Relaxed structures: RuAl(110) on ZrO2(210) (polar orthorhombic hafnia structure)

The metal film is strained to fit the substrate, and the learned potential PET-MAD placed it. DFT then relaxed the substrate's upper half and the film's two nearest planes, with the rest of the film rigid.

The substrate's slab alone (64 O and 32 Zr atoms), relaxed in r2SCAN+rVV10:
96
Lattice="0 -10.1686 0 11.4129 -5.0843 0 0 0 27.9802" pbc="T T F"
O 10.273 -14.348 5.537
O 10.273 -9.264 5.537
O 4.438 -8.983 5.5
O 4.438 -3.899 5.5
Zr 5.986 -10.02 6.143
Zr 5.986 -4.936 6.143
O 7.579 -8.811 6.306
Zr 0.223 -8.08 6.309
O 7.579 -3.727 6.306
Zr 0.223 -2.996 6.309
O 7.705 -11.305 6.546
O 1.831 -9.231 6.485
O 7.705 -6.221 6.546
O 1.831 -4.147 6.485
O 1.883 -6.706 6.623
O 1.883 -1.622 6.623
O 5.22 -11.755 6.89
Zr 3.53 -7.872 6.917
O 5.22 -6.67 6.89
Zr 3.53 -2.788 6.917
Zr 9.207 -10.059 7.046
Zr 9.207 -4.975 7.046
O 10.495 -11.778 7.254
O 10.495 -6.694 7.254
O 11.137 -14.255 8.043
Zr 7.072 -12.623 7.973
O 5.668 -9.215 7.963
O 11.137 -9.17 8.043
Zr 7.072 -7.538 7.973
O 5.668 -4.131 7.963
Zr 1.585 -10.334 8.22
Zr 1.585 -5.25 8.22
O 3.166 -8.957 8.626
O 3.166 -3.873 8.626
O 8.581 -13.968 8.72
O 8.581 -8.883 8.72
O 3.269 -11.482 8.846
O 3.269 -6.398 8.846
O 8.648 -11.444 9.026
O 8.648 -6.36 9.026
Zr 10.329 -12.704 9.271
Zr 10.329 -7.62 9.271
O 0.803 -6.888 9.332
O 0.803 -1.804 9.332
O 5.906 -12 9.575
Zr 4.773 -10.162 9.559
O 5.906 -6.916 9.575
Zr 4.773 -5.077 9.559
O 1.315 -9.414 10.287
Zr 2.507 -7.689 10.34
O 1.315 -4.33 10.287
Zr 2.507 -2.604 10.34
Zr 8.429 -10.09 10.595
O 6.511 -9.416 10.562
Zr 8.429 -5.006 10.595
O 6.511 -4.331 10.562
O 10.08 -13.939 10.899
O 10.08 -8.855 10.899
O 4.034 -8.963 11.067
O 4.034 -3.879 11.067
O 10.137 -11.38 11.183
O 10.137 -6.295 11.183
O 4.136 -11.521 11.284
O 4.136 -6.437 11.284
Zr 5.737 -7.774 11.679
Zr 5.737 -2.69 11.679
O 7.588 -11.665 11.843
O 7.588 -6.58 11.843
O 1.633 -6.653 11.924
O 1.633 -1.569 11.924
Zr 0.231 -10.062 11.955
Zr 0.231 -4.978 11.955
O 8.211 -9.174 12.627
O 8.211 -4.09 12.627
Zr 9.503 -12.56 12.857
Zr 9.503 -7.475 12.857
Zr 3.785 -10.411 12.971
O 2.081 -9.193 12.969
Zr 3.785 -5.327 12.971
O 2.081 -4.109 12.969
O 5.418 -9.227 13.276
O 5.418 -4.143 13.276
O 11.006 -13.818 13.368
O 5.485 -11.752 13.414
O 11.006 -8.733 13.368
O 5.485 -6.667 13.414
O 11.149 -11.326 13.601
Zr 7.084 -10.582 13.564
O 11.149 -6.241 13.601
Zr 7.084 -5.498 13.564
Zr 1.323 -7.461 13.743
Zr 1.323 -2.377 13.743
O 8.453 -11.751 14.357
O 8.453 -6.667 14.357
O 2.863 -6.419 14.394
O 2.863 -1.335 14.394

The strained film alone (36 Al and 36 Ru atoms), relaxed in r2SCAN+rVV10:
72
Lattice="0 -10.1686 0 11.4129 -5.0843 0 0 0 27.9802" pbc="T T F"
Ru 7.992 -12.279 16.669
Al 10.528 -11.714 16.689
Ru 4.188 -10.584 16.669
Al 6.724 -10.019 16.689
Ru 9.26 -9.454 16.669
Ru 0.384 -8.889 16.669
Al 2.92 -8.324 16.689
Ru 5.456 -7.759 16.669
Al 7.992 -7.194 16.689
Ru 10.528 -6.63 16.669
Ru 1.652 -6.065 16.669
Al 4.188 -5.5 16.689
Ru 6.724 -4.935 16.669
Al 9.26 -4.37 16.689
Al 0.384 -3.805 16.689
Ru 2.92 -3.24 16.669
Al 5.456 -2.675 16.689
Al 1.652 -0.98 16.689
Ru 9.894 -13.126 18.745
Ru 6.09 -11.432 18.745
Al 8.626 -10.867 18.73
Ru 11.162 -10.302 18.745
Ru 2.285 -9.737 18.745
Al 4.822 -9.172 18.73
Ru 7.358 -8.607 18.745
Al 9.894 -8.042 18.73
Al 1.018 -7.477 18.73
Ru 3.554 -6.912 18.745
Al 6.09 -6.347 18.73
Ru 8.626 -5.782 18.745
Al 11.162 -5.217 18.73
Al 2.286 -4.652 18.73
Ru 4.822 -4.088 18.745
Al 7.358 -3.523 18.73
Ru 1.017 -2.393 18.745
Al 3.554 -1.828 18.73
Ru 7.992 -12.279 20.796
Al 10.528 -11.714 20.796
Ru 4.188 -10.584 20.796
Al 6.724 -10.019 20.796
Ru 9.26 -9.454 20.796
Ru 0.383 -8.889 20.796
Al 2.919 -8.324 20.796
Ru 5.456 -7.76 20.796
Al 7.992 -7.195 20.796
Ru 10.528 -6.63 20.796
Ru 1.651 -6.065 20.796
Al 4.188 -5.5 20.796
Ru 6.724 -4.935 20.796
Al 9.26 -4.37 20.796
Al 0.383 -3.805 20.796
Ru 2.919 -3.24 20.796
Al 5.456 -2.675 20.796
Al 1.651 -0.98 20.796
Ru 9.894 -13.126 22.901
Ru 6.09 -11.432 22.901
Al 8.626 -10.867 22.901
Ru 11.162 -10.302 22.901
Ru 2.285 -9.737 22.901
Al 4.822 -9.172 22.901
Ru 7.358 -8.607 22.901
Al 9.894 -8.042 22.901
Al 1.017 -7.477 22.901
Ru 3.554 -6.912 22.901
Al 6.09 -6.347 22.901
Ru 8.626 -5.782 22.901
Al 11.162 -5.217 22.901
Al 2.285 -4.652 22.901
Ru 4.822 -4.088 22.901
Al 7.358 -3.523 22.901
Ru 1.017 -2.393 22.901
Al 3.554 -1.828 22.901
